Relaxed structures from a DFT study of the etch step SF4(g) → F (on 1 Si) + SF3 (on 1 Si) (SF4 breaking its S-F bond) on bare Si(100), with buckled dimers (p(2×2))

They can include metastable forms, forms that only their symmetry keeps from distorting, and reference structures, such as a clean host or a free molecule. Many lattices were held, and may come from another functional. Learned potentials proposed many of the starting structures, and made any amorphous part.

A slab (4 F, 16 H, 1 S and 56 Si atoms), relaxed in r2SCAN+rVV10 with the first 32 atoms held:
77
Lattice="10.8715 0 0 0 10.8715 0 0 0 27.5" pbc="T T F"
H 0.814 0.797 6.007
H 6.227 0.815 6
H 1.92 1.904 6.007
H 7.338 1.927 6
H 3.515 3.532 6.007
H 8.969 3.509 6
H 4.622 4.638 6.007
H 10.08 4.62 6
H 6.25 6.233 6.007
H 0.791 6.251 6
H 7.356 7.339 6.007
H 1.903 7.362 6
H 3.533 8.945 6
H 8.951 8.968 6.007
H 4.644 10.056 6
H 10.057 10.074 6.007
Si 0 0 6.928
Si 5.436 0 6.928
Si 2.718 2.718 6.928
Si 8.154 2.718 6.928
Si 0 5.436 6.928
Si 5.436 5.436 6.928
Si 2.718 8.154 6.928
Si 8.154 8.154 6.928
Si 4.077 1.359 8.287
Si 9.513 1.359 8.287
Si 1.359 4.077 8.287
Si 6.795 4.077 8.287
Si 4.077 6.795 8.287
Si 9.513 6.795 8.287
Si 1.359 9.513 8.287
Si 6.795 9.513 8.287
Si 8.15 0.005 9.646
Si 5.477 2.676 9.637
Si 10.835 2.759 9.639
Si 8.163 5.426 9.646
Si 2.696 5.459 9.638
Si 0.043 8.111 9.643
Si 5.395 8.188 9.641
Si 2.728 10.862 9.646
Si 1.341 1.381 10.912
Si 4.09 4.068 10.877
Si 6.773 6.811 10.916
Si 9.542 9.491 10.912
Si 6.816 1.34 11.087
Si 9.507 4.099 11.085
Si 1.372 6.782 11.106
Si 4.052 9.516 11.086
Si 0.001 0.007 12.247
Si 2.695 2.768 12.204
Si 5.399 5.446 12.217
Si 8.151 8.158 12.239
Si 8.183 2.703 12.477
Si 10.868 5.434 12.513
Si 2.718 8.156 12.518
Si 5.448 10.845 12.473
Si 4 1.424 13.655
Si 6.734 4.128 13.685
Si 9.659 1.365 13.776
Si 1.384 3.949 13.76
Si 4.194 6.754 13.758
Si 9.518 6.951 13.771
Si 6.794 9.368 13.771
Si 1.206 9.509 13.782
Si 1.95 0.717 14.519
Si 7.443 6.195 14.496
Si 8.841 10.19 14.515
Si 4.879 3.263 14.804
Si 3.169 4.969 14.918
Si 0.419 2.32 15.219
Si 5.84 7.719 15.195
Si 10.415 8.606 15.223
F 7.122 2.29 16.214
F 2.831 5.33 16.446
F 5.423 0.772 16.487
S 5.471 2.35 16.782
F 3.773 2.249 17.09

A slab (4 F, 16 H, 1 S and 56 Si atoms), relaxed in r2SCAN+rVV10 with the first 32 atoms held:
77
Lattice="10.8715 0 0 0 10.8715 0 0 0 27.5" pbc="T T F"
H 0.814 0.797 6.007
H 6.227 0.815 6
H 1.92 1.904 6.007
H 7.338 1.927 6
H 3.515 3.532 6.007
H 8.969 3.509 6
H 4.622 4.638 6.007
H 10.08 4.62 6
H 6.25 6.233 6.007
H 0.791 6.251 6
H 7.356 7.339 6.007
H 1.903 7.362 6
H 3.533 8.945 6
H 8.951 8.968 6.007
H 4.644 10.056 6
H 10.057 10.074 6.007
Si 0 0 6.928
Si 5.436 0 6.928
Si 2.718 2.718 6.928
Si 8.154 2.718 6.928
Si 0 5.436 6.928
Si 5.436 5.436 6.928
Si 2.718 8.154 6.928
Si 8.154 8.154 6.928
Si 4.077 1.359 8.287
Si 9.513 1.359 8.287
Si 1.359 4.077 8.287
Si 6.795 4.077 8.287
Si 4.077 6.795 8.287
Si 9.513 6.795 8.287
Si 1.359 9.513 8.287
Si 6.795 9.513 8.287
Si 2.731 0 9.648
Si 5.477 2.675 9.636
Si 10.857 2.756 9.642
Si 8.162 5.426 9.646
Si 2.677 5.455 9.638
Si 0.035 8.111 9.646
Si 5.391 8.208 9.633
Si 8.152 10.857 9.649
Si 1.365 1.388 10.941
Si 4.072 4.065 10.867
Si 6.78 6.845 10.893
Si 9.529 9.465 10.941
Si 6.812 1.32 11.071
Si 9.524 4.094 11.069
Si 1.349 6.775 11.111
Si 4.052 9.537 11.088
Si 5.37 5.485 12.141
Si 0.004 0.004 12.243
Si 2.777 2.738 12.282
Si 8.165 8.105 12.291
Si 8.203 2.68 12.42
Si 10.83 5.442 12.54
Si 2.693 8.173 12.484
Si 5.462 10.842 12.496
Si 6.73 4.158 13.469
Si 4.215 6.862 13.731
Si 9.64 1.339 13.764
Si 4.105 1.424 13.804
Si 1.34 3.94 13.774
Si 6.776 9.33 13.772
Si 1.194 9.497 13.771
Si 9.414 6.851 13.873
Si 2.01 0.676 14.522
Si 3.331 4.878 14.487
Si 8.819 10.148 14.495
Si 7.398 5.937 14.813
Si 5.077 3.322 14.858
Si 0.442 2.256 15.193
Si 10.39 8.583 15.195
Si 5.817 7.725 15.255
F 7.799 3.159 16.233
S 6.571 4.266 16.653
F 5.356 5.297 17.202
F 6.086 3.197 17.762
F 7.57 4.899 17.766

A slab (4 F, 16 H, 1 S and 56 Si atoms), relaxed in r2SCAN+rVV10 with the first 32 atoms held:
77
Lattice="10.8715 0 0 0 10.8715 0 0 0 27.5" pbc="T T F"
H 0.814 0.797 6.007
H 6.227 0.815 6
H 1.92 1.904 6.007
H 7.338 1.927 6
H 3.515 3.532 6.007
H 8.969 3.509 6
H 4.622 4.638 6.007
H 10.08 4.62 6
H 6.25 6.233 6.007
H 0.791 6.251 6
H 7.356 7.339 6.007
H 1.903 7.362 6
H 3.533 8.945 6
H 8.951 8.968 6.007
H 4.644 10.056 6
H 10.057 10.074 6.007
Si 0 0 6.928
Si 5.436 0 6.928
Si 2.718 2.718 6.928
Si 8.154 2.718 6.928
Si 0 5.436 6.928
Si 5.436 5.436 6.928
Si 2.718 8.154 6.928
Si 8.154 8.154 6.928
Si 4.077 1.359 8.287
Si 9.513 1.359 8.287
Si 1.359 4.077 8.287
Si 6.795 4.077 8.287
Si 4.077 6.795 8.287
Si 9.513 6.795 8.287
Si 1.359 9.513 8.287
Si 6.795 9.513 8.287
Si 8.14 0.019 9.643
Si 5.473 2.684 9.641
Si 10.828 2.761 9.641
Si 8.173 5.416 9.642
Si 2.698 5.451 9.641
Si 0.034 8.119 9.643
Si 5.402 8.186 9.643
Si 2.727 10.859 9.644
Si 1.337 1.378 10.9
Si 4.082 4.061 10.901
Si 6.787 6.803 10.905
Si 9.528 9.509 10.909
Si 6.815 1.355 11.091
Si 9.503 4.092 11.104
Si 1.363 6.775 11.091
Si 4.063 9.521 11.087
Si 0.007 0.005 12.239
Si 2.717 2.706 12.222
Si 5.474 5.391 12.221
Si 8.2 8.111 12.225
Si 5.426 0.01 12.479
Si 8.142 2.73 12.512
Si 10.869 5.447 12.516
Si 2.706 8.159 12.486
Si 1.366 3.934 13.742
Si 4.138 6.712 13.725
Si 6.869 9.45 13.715
Si 9.65 1.374 13.76
Si 4.084 1.506 13.752
Si 6.7 4.141 13.778
Si 9.454 6.886 13.78
Si 1.213 9.503 13.768
Si 2.039 0.681 14.493
Si 3.443 4.631 14.504
Si 6.25 7.339 14.482
Si 8.95 10.153 14.482
Si 7.811 5.779 15.1
Si 0.456 2.278 15.16
Si 5.062 3.123 15.194
Si 10.443 8.542 15.186
F 0.492 5.553 16.18
S 10.232 4.503 16.992
F 9.232 3.551 17.905
F 0.562 4.069 17.915
F 9.832 5.744 17.885

A slab (4 F, 16 H, 1 S and 56 Si atoms), relaxed in r2SCAN+rVV10 with the first 32 atoms held:
77
Lattice="10.8715 0 0 0 10.8715 0 0 0 27.5" pbc="T T F"
H 0.814 0.797 6.007
H 6.227 0.815 6
H 1.92 1.904 6.007
H 7.338 1.927 6
H 3.515 3.532 6.007
H 8.969 3.509 6
H 4.622 4.638 6.007
H 10.08 4.62 6
H 6.25 6.233 6.007
H 0.791 6.251 6
H 7.356 7.339 6.007
H 1.903 7.362 6
H 3.533 8.945 6
H 8.951 8.968 6.007
H 4.644 10.056 6
H 10.057 10.074 6.007
Si 0 0 6.928
Si 5.436 0 6.928
Si 2.718 2.718 6.928
Si 8.154 2.718 6.928
Si 0 5.436 6.928
Si 5.436 5.436 6.928
Si 2.718 8.154 6.928
Si 8.154 8.154 6.928
Si 4.077 1.359 8.287
Si 9.513 1.359 8.287
Si 1.359 4.077 8.287
Si 6.795 4.077 8.287
Si 4.077 6.795 8.287
Si 9.513 6.795 8.287
Si 1.359 9.513 8.287
Si 6.795 9.513 8.287
Si 8.152 0.002 9.649
Si 5.481 2.673 9.635
Si 10.84 2.758 9.642
Si 8.157 5.424 9.647
Si 2.695 5.459 9.634
Si 0.042 8.112 9.638
Si 5.396 8.185 9.642
Si 2.731 10.868 9.646
Si 1.335 1.371 10.924
Si 4.089 4.067 10.869
Si 6.783 6.821 10.926
Si 9.543 9.481 10.915
Si 6.816 1.339 11.087
Si 9.499 4.093 11.078
Si 1.371 6.783 11.096
Si 4.06 9.526 11.077
Si 2.74 2.743 12.216
Si 5.411 5.416 12.219
Si 10.87 0.001 12.254
Si 8.153 8.156 12.256
Si 8.203 2.681 12.479
Si 10.84 5.456 12.49
Si 2.697 8.186 12.49
Si 5.472 10.824 12.476
Si 4.027 1.381 13.685
Si 1.308 3.935 13.728
Si 6.772 4.127 13.688
Si 4.222 6.852 13.731
Si 9.631 1.282 13.764
Si 9.533 6.965 13.797
Si 6.874 9.4 13.762
Si 1.187 9.49 13.795
Si 1.962 0.682 14.508
Si 3.236 4.923 14.516
Si 7.469 6.194 14.512
Si 4.908 3.243 14.784
Si 8.7 10.328 14.947
Si 0.408 2.282 15.172
Si 5.874 7.755 15.173
Si 10.414 8.611 15.26
F 8.191 10.837 16.395
F 3.909 1.804 16.968
S 5.115 3.043 17.03
F 6.14 4.445 16.955
F 3.96 4.024 17.542
